Relaxed structures from a DFT study of Pd on Hf's site in HfO2 (P21/c)

They can include metastable forms and reference structures, such as a clean host or a free molecule. Learned potentials proposed many of the starting structures, and made any amorphous part.

A periodic cell (Hf47O96Pd, charge -4), relaxed in HSE06:
144
Lattice="-4.2489 10.3633 -5.2169 4.2489 10.3633 5.2169 11.0918 -5.1816 -5.2374" pbc="T T T"
Hf 7.694 5.401 -8.963
O 6.147 6.557 -7.979
O 6.583 3.969 -7.886
O 6.656 9.055 -7.733
O 8.531 6.225 -7.2
O 8.449 0.687 -7.079
O 8.505 11.271 -7.067
O 3.367 6.04 -7.036
Hf 5.122 4.901 -6.753
Hf 5.062 10.163 -6.763
Pd 8.594 2.689 -6.689
Hf 7.303 7.571 -6.354
Hf 2.191 7.54 -6.31
O 9.044 -1.783 -6.065
O 3.862 3.438 -6.045
O -1.193 8.612 -6.034
O 3.905 8.626 -6.036
O 9.005 8.699 -6.01
O 8.813 4.318 -5.503
O 10.845 -3.954 -5.372
O 10.864 6.448 -5.353
O 5.753 6.5 -5.413
O 10.866 11.633 -5.411
O 10.89 1.193 -5.325
O 0.622 6.433 -5.329
O 0.61 11.607 -5.311
O 5.707 11.636 -5.343
O 5.523 1.121 -5.188
O 1.1 9.093 -5.107
O 6.207 9.136 -5.13
O 6.032 4.046 -5.047
O 8.063 6.886 -4.463
O -2.189 12.118 -4.474
O 8.03 12.061 -4.46
O 2.947 6.884 -4.432
O 2.909 12.086 -4.37
Hf 9.751 -2.369 -4.152
O 8.04 1.656 -4.226
Hf 4.696 2.771 -4.18
Hf 9.594 2.827 -4.243
Hf 4.68 7.957 -4.17
Hf -0.502 7.994 -4.092
Hf 9.754 7.993 -4.139
Hf -0.486 13.172 -4.138
Hf 4.639 13.154 -4.114
Hf 9.788 13.157 -4.124
Hf 6.944 5.334 -3.759
Hf 6.833 0.242 -3.729
Hf 11.96 0.229 -3.713
Hf 1.772 5.38 -3.697
Hf 11.954 5.357 -3.734
Hf 1.746 10.557 -3.693
Hf 6.89 10.573 -3.708
Hf 11.958 10.593 -3.695
Hf 6.879 15.748 -3.686
O -1.591 9.617 -3.526
O 8.569 -0.911 -3.411
O 3.455 4.283 -3.411
O 8.538 9.43 -3.403
O 3.48 9.479 -3.438
O 8.493 14.582 -3.401
O 3.467 14.677 -3.4
O 8.468 4.144 -3.145
O 10.283 11.568 -2.898
O 5.349 6.473 -2.785
O 5.284 1.33 -2.66
O 10.425 1.339 -2.715
O 0.215 6.491 -2.731
O 10.398 6.485 -2.745
O 0.217 11.732 -2.723
O 5.296 11.667 -2.729
O 5.294 16.863 -2.724
O 5.761 -1.363 -2.501
O 0.676 3.831 -2.511
O 5.779 3.818 -2.472
O 10.906 3.875 -2.504
O 0.681 9.028 -2.517
O 5.777 8.996 -2.519
O 10.897 8.984 -2.525
O 0.672 14.225 -2.492
O 5.753 14.19 -2.494
O 12.726 6.032 -1.853
O 2.487 0.845 -1.808
O 2.517 6.061 -1.827
O 7.652 6.082 -1.815
O 2.492 11.201 -1.797
O 7.596 11.217 -1.817
O 2.495 16.4 -1.812
O 7.562 0.814 -1.728
Hf 4.231 4.956 -1.568
Hf 4.221 -0.226 -1.52
Hf 9.33 4.93 -1.489
Hf -0.922 4.959 -1.547
Hf 4.216 10.121 -1.547
Hf -0.934 10.182 -1.543
Hf 9.401 10.23 -1.523
Hf -0.892 15.334 -1.527
Hf 4.215 15.327 -1.519
Hf 1.324 2.374 -1.099
Hf 6.427 2.361 -1.073
Hf 11.538 2.374 -1.116
Hf 11.547 7.536 -1.115
Hf 1.282 7.552 -1.085
Hf 6.486 7.554 -1.121
Hf 1.321 12.731 -1.087
Hf 6.435 12.72 -1.089
Hf 1.327 17.923 -1.111
O 3.046 3.467 -0.822
O 13.256 3.473 -0.812
O 3.044 8.619 -0.831
O 8.173 8.669 -0.797
O 3.05 13.796 -0.83
O 8.113 3.475 -0.705
O 4.903 6.438 -0.157
O 9.988 6.437 -0.107
O 4.847 11.594 -0.133
O 0.26 19.45 0.045
O 0.238 3.894 0.12
O 5.335 3.922 0.123
O 10.453 3.912 0.115
O 0.279 9.069 0.077
O 5.358 9.103 0.087
O 10.524 9.058 0.089
O 0.235 14.283 0.109
O 5.337 14.283 0.101
O 2.097 6.875 0.779
O 7.195 6.9 0.794
O 12.313 6.851 0.767
O 2.068 12.059 0.795
O 7.118 12.107 0.814
O 2.059 17.264 0.786
Hf 3.79 7.975 1.044
Hf 8.917 8.001 1.06
Hf 3.782 13.151 1.074
Hf 6.011 5.394 1.504
Hf 6.008 10.575 1.506
O 2.629 14.647 1.749
O 2.601 4.307 1.811
O 2.607 9.468 1.783
O 7.716 9.485 1.805
O 4.454 6.514 2.451
O 4.435 11.682 2.481
O 4.917 9.015 2.683
Hf 3.345 10.124 3.673
